Relaxed structures from a DFT study of an O vacancy in amorphous In-Ga oxide (In:Ga = 1:2)

They can include metastable forms and reference structures, such as a clean host or a free molecule. Learned potentials proposed many of the starting structures, and made any amorphous part.

A periodic cell (Ga48In24O107), relaxed in HSE06:
179
Lattice="12.9683 0 0 0 12.9683 0 0 0 12.9683" pbc="T T T"
O 6.595 12.49 0.061
O 6.894 4.79 0.234
In 8.673 5.943 0.243
In 10.324 2.953 0.535
O 10.348 7.166 0.49
O 3.562 11.233 0.577
In 3.77 5.855 0.739
Ga 1.351 11.712 0.741
Ga 4.856 12.518 0.673
Ga 4.431 2.504 0.759
O 12.192 4.998 0.79
O 9.447 11.853 0.844
Ga 8.133 0.248 0.929
O 5.351 8.911 0.993
O 1.099 9.918 1.025
O 12.43 12.234 0.992
Ga 0.869 4.22 1.112
Ga 12.666 1.16 1.184
Ga 7.285 9.056 1.298
O 1.626 0.362 1.521
Ga 11.688 6.574 1.592
O 6.059 2.238 1.667
Ga 7.099 3.767 1.677
O 7.708 7.2 1.745
O 8.992 4.083 1.756
Ga 11.051 11.395 1.839
O 10.902 1.486 1.855
O 3.064 7.534 1.886
O 0.468 2.705 2.093
O 2.065 5.143 2.149
O 3.292 2.535 2.199
O 4.883 5.254 2.373
O 4.555 0.009 2.471
Ga 4.376 8.605 2.546
O 8.728 9.385 2.53
O 6.528 10.772 2.498
O 0.037 7.355 2.57
Ga 0.443 9.341 2.735
O 7.984 0.439 2.785
Ga 2.845 0.856 2.774
O 11.618 9.817 2.759
O 10.425 6.273 3.032
Ga 1.78 6.824 3.128
Ga 8.927 7.659 3.175
In 8.332 11.317 3.35
O 7.008 4.24 3.461
Ga 5.154 11.459 3.467
O 10.403 11.937 3.484
In 3.512 4.144 3.593
Ga 6.137 5.961 3.638
O 1.11 11.003 3.593
In 6.144 1.373 3.666
O 3.965 10.098 3.652
In 10.278 1.069 3.776
In 9.056 4.605 3.814
O 5.5 7.784 3.764
Ga 0.286 2.69 3.949
O 1.653 8.529 3.95
O 12.464 1.063 4.206
O 7.964 6.482 4.352
O 2.466 0.498 4.529
O 9.939 2.946 4.531
O 12.405 4.157 4.607
O 2.44 5.741 4.62
O 4.429 2.466 4.69
Ga 11.229 6.594 4.699
Ga 2.289 10.057 4.77
In 10.929 10.064 4.828
O 5.794 12.542 4.779
O 10.031 8.046 4.878
O 1.842 3.147 4.986
O 5.054 5.279 5.041
In 0.602 12.491 4.973
O 8.904 10.575 5.188
O 7.098 2.213 5.299
O 12.89 6.577 5.326
Ga 0.873 4.911 5.62
In 5.262 8.62 5.625
O 9.547 0.479 5.694
O 10.129 5.499 5.764
Ga 3 1.761 5.851
In 5.681 3.552 6.008
O 12.447 9.22 6.05
O 3.315 9.178 6.066
Ga 3.593 5.943 6.228
Ga 8.769 6.86 6.165
In 10.958 3.545 6.278
O 1.54 11.119 6.261
O 11.876 11.765 6.276
O 7.406 8.208 6.446
Ga 8.261 1.519 6.503
Ga 7.852 9.989 6.504
O 6.06 10.371 6.456
Ga 0.429 7.712 6.695
Ga 10.886 0.222 6.907
In 5.452 12.296 6.873
O 11.869 1.774 7.012
O 1.842 6.318 6.982
O 4.757 7.157 7.014
O 3.809 4.267 7.074
O 4.35 1.073 7.164
O 0.087 4.11 7.228
O 7.675 5.724 7.202
O 1.714 1.193 7.256
O 9.154 2.883 7.346
Ga 0.01 10.545 7.369
O 7.321 0.283 7.564
Ga 2.916 9.742 7.752
O 9.693 7.676 7.888
O 3.663 11.434 7.919
O 6.144 3.2 7.989
O 1.211 8.988 8.037
O 8.769 10.531 7.987
Ga 0.403 2.34 8.055
In 6.505 7.171 8.149
O 12.49 6.878 8.189
Ga 2.399 12.743 8.336
In 7.988 4.159 8.496
O 10.014 12.937 8.522
Ga 4.588 4.472 8.727
In 1.132 5.355 8.722
Ga 9.979 9.339 8.706
O 11.772 9.734 8.729
O 0.83 11.756 8.837
Ga 8.24 12.148 8.786
Ga 10.771 6.572 8.888
In 5.167 1.539 9.1
O 9.971 4.955 9.075
O 3.907 8.996 9.177
O 6.261 11.608 9.189
O 5.875 5.641 9.348
O 1.345 3.37 9.448
Ga 12.961 8.366 9.549
O 12.541 1.491 9.636
O 3.131 5.44 9.576
O 6.616 8.653 9.625
Ga 5.37 10.046 9.604
O 3.331 0.47 9.82
Ga 10.912 0.679 9.971
O 4.504 3.208 10.066
O 1.184 7.023 10.28
In 3.331 7.345 10.425
O 9.384 9.185 10.421
O 9.816 2.111 10.472
O 7.605 3.733 10.509
O 11.472 7.291 10.502
O 6.582 1.003 10.564
Ga 10.339 3.945 10.551
Ga 0.169 11.5 10.566
O 12.181 4.232 10.661
O 8.425 12.054 10.691
O 11.424 12.137 10.908
Ga 0.137 2.601 11.024
O 0.338 9.67 10.963
In 2.842 3.83 11.091
Ga 7.798 8.469 11.075
Ga 6.59 12.145 11.129
Ga 8 2.075 11.157
In 6.206 5.243 11.354
O 7.812 6.702 11.428
O 5.288 10.68 11.366
Ga 2.659 0.586 11.523
In 12.797 5.909 11.74
O 1.771 2.148 11.8
O 1.449 12.155 11.831
O 4.555 6.503 11.889
In 9.747 10.949 11.889
O 2.962 8.774 11.978
O 9.845 4.46 12.194
In 11.067 8.652 12.213
O 1.561 4.869 12.432
Ga 1.211 8.915 12.456
O 12.149 2.125 12.597
O 7.814 9.548 12.563
O 4.1 0.95 12.7
O 4.198 3.973 12.739
Ga 4.317 9.792 12.691
O 12.917 7.658 12.841
O 8.52 1.738 12.9

A periodic cell (Ga48In24O107), relaxed in r2SCAN:
179
Lattice="12.9683 0 0 0 12.9683 0 0 0 12.9683" pbc="T T T"
O 10.99 10.165 0.148
O 6.539 12.474 0.105
O 6.913 4.743 0.168
In 8.72 5.864 0.182
In 10.355 2.981 0.495
O 10.327 7.179 0.497
O 3.523 11.221 0.56
Ga 4.418 2.498 0.744
In 3.731 5.845 0.726
Ga 4.791 12.52 0.707
O 12.181 4.974 0.791
Ga 1.273 11.695 0.826
O 9.28 12.024 0.841
Ga 8.021 0.391 0.974
Ga 0.868 4.207 1.131
Ga 7.338 8.805 1.131
O 5.444 9.109 1.072
O 1.082 9.884 1.067
Ga 12.628 1.155 1.233
O 12.434 12.268 1.201
O 1.726 0.361 1.472
O 6.057 2.201 1.609
Ga 7.127 3.71 1.608
Ga 11.723 6.602 1.565
O 9.012 4.123 1.697
O 7.731 7.063 1.693
Ga 10.977 11.208 1.727
O 10.884 1.569 1.866
O 3.1 7.575 1.875
O 0.486 2.682 2.097
O 3.323 2.498 2.22
O 2.064 5.152 2.152
O 4.868 5.237 2.347
O 8.454 9.347 2.543
O 4.633 12.921 2.516
O 0.071 7.348 2.588
Ga 4.407 8.638 2.567
O 7.961 0.606 2.836
Ga 2.896 0.79 2.791
Ga 0.46 9.34 2.803
O 11.651 9.775 2.915
O 10.436 6.288 3.01
Ga 1.813 6.843 3.136
Ga 8.911 7.631 3.168
O 6.999 4.184 3.395
In 8.132 11.299 3.383
O 10.232 11.837 3.36
In 3.5 4.13 3.592
Ga 6.133 5.916 3.596
O 1.223 11.027 3.553
Ga 5.48 11.46 3.577
In 10.161 0.988 3.701
In 6.098 1.439 3.695
O 5.553 7.762 3.722
O 4.148 10.129 3.712
In 9.059 4.563 3.778
Ga 0.241 2.645 3.952
O 1.725 8.545 3.983
O 12.402 1.02 4.175
O 7.956 6.428 4.317
O 2.447 0.512 4.54
O 9.917 2.901 4.52
O 12.374 4.142 4.579
O 2.443 5.741 4.621
O 4.402 2.497 4.728
Ga 11.238 6.608 4.678
Ga 2.379 10.114 4.763
O 9.989 8.037 4.874
In 10.896 10.104 4.862
In 0.594 12.484 4.944
O 5.592 12.703 4.926
O 1.804 3.139 4.992
O 5.055 5.285 5.021
O 8.886 10.588 5.234
O 7.101 2.279 5.318
O 12.905 6.562 5.303
Ga 0.864 4.88 5.58
In 5.293 8.668 5.57
O 9.523 0.437 5.671
O 10.145 5.516 5.774
Ga 2.985 1.75 5.87
In 5.665 3.582 6.041
Ga 8.752 6.851 6.106
O 3.345 9.21 6.077
O 12.461 9.207 6.063
Ga 3.605 5.983 6.212
In 10.947 3.538 6.254
O 1.543 11.142 6.257
O 11.857 11.745 6.259
O 7.423 8.214 6.403
Ga 8.259 1.513 6.471
O 6.064 10.38 6.547
Ga 0.481 7.719 6.648
Ga 7.86 9.997 6.561
Ga 10.882 0.224 6.872
O 11.872 1.771 6.993
O 1.879 6.382 6.991
O 4.786 7.192 6.97
In 5.409 12.315 6.966
O 3.788 4.311 7.087
O 4.302 1.125 7.233
O 1.674 1.151 7.244
O 0.101 4.115 7.213
O 7.67 5.723 7.169
O 9.176 2.843 7.343
Ga 0.036 10.546 7.361
O 7.315 0.324 7.575
Ga 2.959 9.722 7.779
Ga 0.404 2.328 8.042
O 6.125 3.255 8.028
O 9.642 7.712 7.982
O 3.63 11.435 7.988
O 12.511 6.892 8.142
In 6.529 7.211 8.119
O 1.249 9 8.059
O 8.742 10.509 8.091
Ga 2.349 12.739 8.379
In 8.017 4.151 8.451
O 10.014 12.921 8.493
Ga 4.596 4.516 8.729
In 1.162 5.335 8.691
O 11.808 9.735 8.74
Ga 10.793 6.538 8.792
Ga 10.023 9.37 8.763
Ga 8.225 12.19 8.771
O 0.787 11.734 8.873
O 10.039 4.898 8.964
In 5.109 1.573 9.144
O 3.99 8.959 9.173
O 6.195 11.683 9.184
O 1.395 3.321 9.411
O 5.814 5.758 9.359
Ga 0.038 8.34 9.503
O 12.539 1.451 9.621
O 3.121 5.431 9.607
O 6.765 8.743 9.565
Ga 5.418 10.059 9.591
O 3.264 0.491 9.869
Ga 10.898 0.662 9.947
O 4.576 3.288 10.123
O 1.195 7.018 10.277
O 11.486 7.166 10.445
In 3.354 7.34 10.438
O 9.801 2.095 10.456
O 7.644 3.789 10.474
Ga 10.377 3.912 10.468
O 6.518 1.07 10.624
O 12.226 4.171 10.606
O 9.598 9.261 10.589
Ga 0.091 11.453 10.597
O 8.334 12.122 10.66
O 11.342 12.113 10.906
Ga 0.131 2.533 11.027
Ga 7.892 8.47 11.019
O 0.188 9.6 11.027
Ga 7.975 2.127 11.149
In 2.831 3.784 11.083
Ga 6.509 12.21 11.15
In 6.175 5.229 11.327
O 7.857 6.71 11.382
O 5.311 10.656 11.364
Ga 2.592 0.529 11.59
In 12.829 5.836 11.714
O 1.75 2.132 11.837
O 4.606 6.579 11.934
O 1.358 12.109 11.87
O 2.933 8.794 11.974
In 9.593 11.134 11.955
O 9.934 4.483 12.109
In 11.09 8.463 12.052
O 1.599 4.867 12.457
Ga 1.179 8.897 12.5
O 7.866 9.532 12.513
O 12.135 2.07 12.585
O 4.082 0.942 12.684
O 4.197 3.978 12.729
Ga 4.305 9.806 12.686
O 8.447 1.862 12.909
O 12.925 7.573 12.856

A periodic cell (Ga48In24O107), relaxed in HSE06:
179
Lattice="12.9683 0 0 0 12.9683 0 0 0 12.9683" pbc="T T T"
O 10.987 10.167 0.14
O 6.53 12.486 0.082
O 6.896 4.771 0.174
In 8.73 5.859 0.201
In 10.291 2.941 0.48
O 10.342 7.171 0.49
O 3.55 11.218 0.54
In 3.763 5.833 0.75
Ga 4.79 12.526 0.697
Ga 4.393 2.496 0.766
O 12.198 5.004 0.784
Ga 1.242 11.708 0.817
O 9.298 12.045 0.795
Ga 8.012 0.373 0.962
Ga 0.863 4.221 1.131
Ga 7.359 8.803 1.133
O 5.462 9.093 1.081
O 1.082 9.898 1.055
Ga 12.594 1.173 1.212
O 12.418 12.288 1.199
O 1.73 0.345 1.483
O 6.032 2.23 1.636
Ga 7.083 3.748 1.622
Ga 11.727 6.604 1.57
O 8.983 4.115 1.692
O 7.764 7.069 1.691
Ga 10.965 11.217 1.716
O 10.867 1.587 1.871
O 3.131 7.55 1.9
O 0.47 2.681 2.074
O 3.311 2.48 2.246
O 2.066 5.149 2.16
O 4.866 5.215 2.381
O 4.637 12.911 2.509
O 0.083 7.359 2.575
Ga 4.435 8.622 2.576
O 8.45 9.338 2.562
O 7.941 0.598 2.817
Ga 2.899 0.766 2.796
Ga 0.474 9.338 2.792
O 11.674 9.812 2.928
O 10.442 6.284 3.015
Ga 1.82 6.836 3.141
Ga 8.907 7.622 3.183
O 10.196 11.838 3.332
O 7.005 4.199 3.41
In 8.124 11.277 3.41
O 1.249 11.009 3.538
In 3.483 4.113 3.604
Ga 5.476 11.46 3.589
In 10.14 0.978 3.686
In 6.095 1.427 3.695
Ga 6.116 5.894 3.653
O 4.165 10.114 3.706
In 9.056 4.565 3.758
O 5.552 7.74 3.753
Ga 0.228 2.616 3.925
O 1.727 8.535 3.986
O 12.389 0.997 4.168
O 7.961 6.422 4.332
O 2.426 0.492 4.538
O 9.882 2.893 4.495
O 12.349 4.101 4.569
O 2.42 5.712 4.642
O 4.372 2.48 4.74
Ga 11.233 6.586 4.689
Ga 2.389 10.101 4.762
O 9.997 8.019 4.877
In 10.908 10.077 4.863
In 0.58 12.448 4.898
O 5.553 12.71 4.925
O 1.782 3.111 4.958
O 5.036 5.244 5.051
O 8.92 10.575 5.241
O 7.063 2.263 5.331
O 12.901 6.532 5.314
Ga 0.844 4.835 5.539
In 5.308 8.68 5.578
O 9.538 0.456 5.663
O 10.142 5.494 5.77
Ga 2.964 1.721 5.864
In 5.607 3.529 6.075
Ga 8.76 6.844 6.117
O 3.375 9.239 6.082
O 12.462 9.194 6.063
In 10.92 3.509 6.213
Ga 3.601 5.985 6.229
O 1.527 11.136 6.226
O 11.861 11.743 6.245
O 7.44 8.214 6.419
Ga 8.251 1.504 6.459
O 6.097 10.397 6.5
Ga 0.484 7.71 6.647
Ga 7.884 9.99 6.562
Ga 10.9 0.232 6.857
O 4.815 7.192 6.946
O 11.875 1.793 6.99
O 1.924 6.474 7.02
In 5.414 12.311 6.966
O 3.771 4.33 7.126
O 4.325 1.128 7.237
O 0.16 4.131 7.193
O 7.7 5.741 7.214
O 1.697 1.184 7.274
O 9.16 2.846 7.322
Ga 0.045 10.544 7.35
O 7.33 0.292 7.551
Ga 2.967 9.725 7.786
Ga 0.411 2.362 8.043
O 6.116 3.273 8.045
O 9.682 7.711 7.981
O 3.617 11.449 7.965
In 6.528 7.204 8.116
O 1.251 9.032 8.059
O 8.762 10.502 8.091
O 12.532 6.889 8.15
In 8.025 4.143 8.446
Ga 2.347 12.746 8.388
O 10.024 12.934 8.475
In 1.208 5.363 8.661
O 11.819 9.738 8.733
Ga 4.596 4.522 8.759
Ga 10.815 6.534 8.803
Ga 10.041 9.362 8.765
Ga 8.243 12.183 8.756
O 0.783 11.755 8.865
O 10.035 4.908 8.988
In 5.077 1.578 9.156
O 3.999 8.959 9.179
O 6.197 11.657 9.173
O 1.363 3.372 9.428
O 5.798 5.78 9.374
Ga 0.053 8.354 9.5
O 12.524 1.493 9.613
O 3.126 5.443 9.635
O 6.779 8.72 9.57
Ga 5.44 10.035 9.603
O 3.26 0.481 9.88
Ga 10.896 0.684 9.93
O 4.534 3.274 10.123
O 1.211 7.038 10.274
O 9.784 2.105 10.443
O 11.505 7.187 10.446
O 7.62 3.795 10.461
Ga 10.369 3.921 10.486
In 3.361 7.343 10.457
O 6.522 1.056 10.584
O 9.614 9.263 10.592
Ga 0.096 11.466 10.584
O 8.338 12.103 10.64
O 12.203 4.193 10.653
O 11.348 12.132 10.883
Ga 0.11 2.558 11.032
Ga 7.914 8.48 11.022
O 0.212 9.622 11.013
Ga 7.956 2.135 11.131
In 2.817 3.797 11.097
Ga 6.518 12.202 11.129
In 6.22 5.294 11.327
O 7.882 6.726 11.407
O 5.342 10.635 11.366
Ga 2.58 0.542 11.596
In 12.858 5.861 11.708
O 1.729 2.139 11.819
In 9.623 11.151 11.93
O 1.347 12.124 11.87
O 4.605 6.57 11.951
O 2.951 8.793 11.986
O 9.886 4.452 12.124
In 11.096 8.461 12.061
O 1.587 4.866 12.458
Ga 1.191 8.918 12.483
O 7.882 9.526 12.518
O 12.094 2.067 12.572
O 4.065 0.951 12.696
Ga 4.33 9.801 12.691
O 4.154 3.97 12.759
O 12.937 7.598 12.836
O 8.421 1.842 12.886
